Relaxed structures from a DFT study of AlCl3 adsorbed on chlorinated rutile TiO2(110), with 2.6 terminal Cl and 2.6 bridging Cl per nm²

They can include metastable forms and reference structures, such as a clean host or a free molecule. Learned potentials proposed many of the starting structures, and made any amorphous part.

A slab (AlCl9H12O75Ti36), relaxed in r2SCAN+rVV10 with the first 54 atoms held:
133
Lattice="10.9719 0 0 3.3121 10.4601 0 0 0 32" pbc="T T F"
H 0.694 0.504 5
H 3.074 2.247 5
H 5.455 3.991 5
H 7.835 5.734 5
H 10.216 7.477 5
H 12.597 9.221 5
H 6.2 1.511 5.433
O 2.484 1.582 5.391
O 4.865 3.325 5.391
H 8.581 3.255 5.433
H 10.962 4.998 5.433
O 7.245 5.068 5.391
H 2.371 6.741 5.433
O 9.626 6.812 5.391
H 4.751 8.485 5.433
O 12.007 8.555 5.391
H 7.132 10.228 5.433
O 3.415 10.299 5.391
O 6.676 0.872 6.001
O 9.057 2.615 6.001
O 11.438 4.358 6.001
O 2.846 6.102 6.001
O 5.227 7.845 6.001
O 7.608 9.588 6.001
Ti 0 0 7.27
Ti 5.486 0 7.27
O 9.032 0.152 7.27
O 4.321 1.591 7.27
Ti 2.381 1.743 7.27
Ti 7.867 1.743 7.27
O 11.413 1.895 7.27
O 6.701 3.335 7.27
Ti 4.761 3.487 7.27
Ti 10.247 3.487 7.27
O 2.821 3.639 7.27
O 9.082 5.078 7.27
Ti 1.656 5.23 7.27
Ti 7.142 5.23 7.27
O 5.202 5.382 7.27
O 11.463 6.821 7.27
Ti 4.037 6.973 7.27
Ti 9.523 6.973 7.27
O 7.583 7.125 7.27
O 2.871 8.565 7.27
Ti 6.417 8.717 7.27
Ti 11.903 8.717 7.27
O 9.963 8.869 7.27
O 5.252 10.308 7.27
O 6.676 0.872 8.538
O 9.057 2.615 8.538
O 11.438 4.358 8.538
O 2.846 6.102 8.538
O 5.227 7.845 8.538
O 7.608 9.588 8.538
O 2.422 1.746 9.295
O 4.766 3.458 9.294
O 7.164 5.217 9.273
O 9.557 6.976 9.295
O 11.905 8.699 9.295
O 3.333 10.452 9.272
Ti 8.349 6.096 10.419
Ti 13.118 9.576 10.417
O 8.629 0.709 10.532
Ti 1.296 0.916 10.477
O 10.998 2.452 10.528
O 7.136 2.751 10.543
O 2.417 4.202 10.539
Ti 5.889 4.292 10.476
O 9.503 4.495 10.541
O 4.801 5.944 10.523
O 11.889 6.249 10.536
O 7.19 7.685 10.526
O 3.299 7.993 10.536
O 9.568 9.433 10.546
Ti 7.62 9.576 10.539
O 5.689 9.73 10.536
Ti 6.687 0.86 10.575
O 4.766 1.008 10.572
Ti 9.079 2.609 10.556
Ti 11.459 4.347 10.6
Ti 2.866 6.088 10.562
Ti 10.741 7.826 10.595
Ti 3.587 2.611 10.726
Ti 5.239 7.833 10.653
O 2.377 1.719 11.834
O 4.799 3.498 11.834
O 7.168 5.223 11.768
O 9.535 6.964 11.841
O 11.923 8.714 11.842
O 3.313 10.457 11.766
O 11.462 4.357 12.497
O 2.854 6.09 12.492
O 5.248 7.833 12.532
O 7.614 9.564 12.507
O 6.712 0.872 12.579
O 9.061 2.59 12.559
Ti 7.149 5.221 13.539
Ti 3.337 10.45 13.538
Ti 7.886 1.757 13.692
Ti 9.555 6.943 13.746
Ti 11.899 8.732 13.745
O 11.413 1.861 13.819
O 6.746 3.345 13.846
O 9.078 5.068 13.816
O 5.258 5.391 13.795
Ti 3.936 6.906 13.807
O 7.578 7.08 13.825
O 2.905 8.587 13.792
Ti 6.483 8.725 13.825
O 9.992 8.856 13.841
O 5.224 10.275 13.814
O 9.071 0.151 13.853
O 4.337 1.6 13.874
O 2.855 3.596 13.868
Ti 10.399 3.566 13.866
O 11.455 6.839 13.866
Ti 8.687 10.41 13.892
Ti 1.709 5.209 13.959
Ti 2.376 1.714 14.06
Ti 4.782 3.512 14.056
O 11.474 4.36 15.026
O 2.874 6.099 15.007
O 7.588 9.559 15.001
Cl 6.657 0.817 15.645
Cl 9.114 2.638 15.642
Cl 5.231 7.827 15.657
Cl 4.877 3.693 16.247
Cl 2.249 1.602 16.252
Cl 9.284 6.906 16.264
Cl 12.217 8.774 16.264
Al 11.012 7.431 17.567
Cl 12.12 5.716 17.996
Cl 10.26 8.6 19.121

A slab (AlCl9H12O75Ti36), relaxed in r2SCAN+rVV10 with the first 54 atoms held:
133
Lattice="10.9719 0 0 3.3121 10.4601 0 0 0 32" pbc="T T F"
H 0.694 0.504 5
H 3.074 2.247 5
H 5.455 3.991 5
H 7.835 5.734 5
H 10.216 7.477 5
H 12.597 9.221 5
H 6.2 1.511 5.433
O 2.484 1.582 5.391
O 4.865 3.325 5.391
H 8.581 3.255 5.433
H 10.962 4.998 5.433
O 7.245 5.068 5.391
H 2.371 6.741 5.433
O 9.626 6.812 5.391
H 4.751 8.485 5.433
O 12.007 8.555 5.391
H 7.132 10.228 5.433
O 3.415 10.299 5.391
O 6.676 0.872 6.001
O 9.057 2.615 6.001
O 11.438 4.358 6.001
O 2.846 6.102 6.001
O 5.227 7.845 6.001
O 7.608 9.588 6.001
Ti 0 0 7.27
Ti 5.486 0 7.27
O 9.032 0.152 7.27
O 4.321 1.591 7.27
Ti 2.381 1.743 7.27
Ti 7.867 1.743 7.27
O 11.413 1.895 7.27
O 6.701 3.335 7.27
Ti 4.761 3.487 7.27
Ti 10.247 3.487 7.27
O 2.821 3.639 7.27
O 9.082 5.078 7.27
Ti 1.656 5.23 7.27
Ti 7.142 5.23 7.27
O 5.202 5.382 7.27
O 11.463 6.821 7.27
Ti 4.037 6.973 7.27
Ti 9.523 6.973 7.27
O 7.583 7.125 7.27
O 2.871 8.565 7.27
Ti 6.417 8.717 7.27
Ti 11.903 8.717 7.27
O 9.963 8.869 7.27
O 5.252 10.308 7.27
O 6.676 0.872 8.538
O 9.057 2.615 8.538
O 11.438 4.358 8.538
O 2.846 6.102 8.538
O 5.227 7.845 8.538
O 7.608 9.588 8.538
O 0.033 0.006 9.286
O 2.396 1.732 9.312
O 4.764 3.458 9.291
O 7.162 5.218 9.276
O 9.543 6.969 9.273
O 11.927 8.717 9.28
Ti 13.12 9.586 10.415
O 8.627 0.711 10.538
Ti 1.256 0.901 10.498
O 11.002 2.452 10.548
O 7.138 2.756 10.543
O 2.416 4.196 10.537
Ti 5.929 4.329 10.45
O 9.504 4.49 10.538
O 4.803 5.947 10.528
Ti 8.37 6.133 10.5
O 11.896 6.247 10.525
O 7.18 7.688 10.53
O 3.298 7.993 10.537
O 9.565 9.44 10.537
Ti 7.609 9.597 10.539
O 5.686 9.736 10.547
Ti 6.701 0.845 10.576
O 4.756 1.011 10.561
Ti 9.066 2.633 10.553
Ti 11.466 4.341 10.604
Ti 2.857 6.101 10.561
Ti 10.677 7.78 10.565
Ti 3.631 2.644 10.665
Ti 5.239 7.834 10.657
O 4.792 3.494 11.816
O 7.17 5.218 11.771
O 9.539 6.964 11.789
O 11.916 8.712 11.786
O 3.312 10.447 11.832
O 2.393 1.729 11.871
O 11.459 4.365 12.505
O 2.85 6.086 12.492
O 5.234 7.848 12.541
O 7.607 9.571 12.508
O 6.693 0.88 12.567
O 9.072 2.596 12.564
Ti 7.171 5.23 13.545
Ti 11.884 8.726 13.571
Ti 7.898 1.745 13.678
Ti 3.336 10.438 13.676
O 9.014 0.129 13.814
Ti 2.397 1.764 13.796
O 6.743 3.349 13.82
O 9.085 5.089 13.837
O 5.265 5.393 13.767
Ti 3.938 6.901 13.807
O 7.588 7.087 13.832
O 2.84 8.549 13.815
Ti 6.475 8.736 13.836
O 9.986 8.858 13.833
O 5.231 10.285 13.849
O 4.346 1.606 13.87
O 11.429 1.872 13.859
O 2.857 3.605 13.863
Ti 10.393 3.582 13.879
O 11.474 6.866 13.889
Ti 8.693 10.401 13.885
Ti 4.811 3.525 14.041
Ti 1.683 5.251 13.967
Ti 9.535 6.969 14.093
O 11.475 4.372 15.041
O 2.884 6.088 15.015
O 7.591 9.563 15.003
Cl 6.689 0.779 15.645
Cl 9.058 2.696 15.622
Cl 5.273 7.762 15.645
Cl 4.959 3.74 16.23
Cl 2.468 1.714 16.288
Cl 9.483 6.981 16.288
Cl 13.936 10.206 16.264
Al 1.022 0.736 17.672
Cl 10.979 2.245 18.697
Cl 5.395 9.758 18.751
